Relaxed structures: TiNb4

Hydrostatic pressure was applied to TiNb4. The atoms and the lattice relaxed at each pressure.

TiNb4 (I4/m), at 1.5 GPa, relaxed in r2SCAN (VASP):
{"group": "I4/m", "cell": {"a": 7.321, "c": 3.291}, "sites": [["Nb", "8h", 0.1068, 0.6955, 0.5], ["Ti", "2a", 0, 0, 0]]}

TiNb4 (I4/m), at 1.5 GPa, relaxed in PBEsol (Quantum ESPRESSO):
{"group": "I4/m", "cell": {"a": 7.246, "c": 3.261}, "sites": [["Nb", "8h", 0.1055, 0.6964, 0.5], ["Ti", "2a", 0, 0, 0]]}

TiNb4 (I4/m), at 3 GPa, relaxed in r2SCAN (VASP):
{"group": "I4/m", "cell": {"a": 7.298, "c": 3.281}, "sites": [["Nb", "8h", 0.1067, 0.6957, 0.5], ["Ti", "2a", 0, 0, 0]]}

TiNb4 (I4/m), at 3 GPa, relaxed in PBEsol (Quantum ESPRESSO):
{"group": "I4/m", "cell": {"a": 7.225, "c": 3.252}, "sites": [["Nb", "8h", 0.1054, 0.6966, 0.5], ["Ti", "2a", 0, 0, 0]]}

TiNb4 (I4/m), at 6 GPa, relaxed in r2SCAN (VASP):
{"group": "I4/m", "cell": {"a": 7.256, "c": 3.264}, "sites": [["Nb", "8h", 0.1064, 0.696, 0.5], ["Ti", "2a", 0, 0, 0]]}

TiNb4 (I4/m), at 6 GPa, relaxed in PBEsol (Quantum ESPRESSO):
{"group": "I4/m", "cell": {"a": 7.185, "c": 3.234}, "sites": [["Nb", "8h", 0.1051, 0.6969, 0.5], ["Ti", "2a", 0, 0, 0]]}
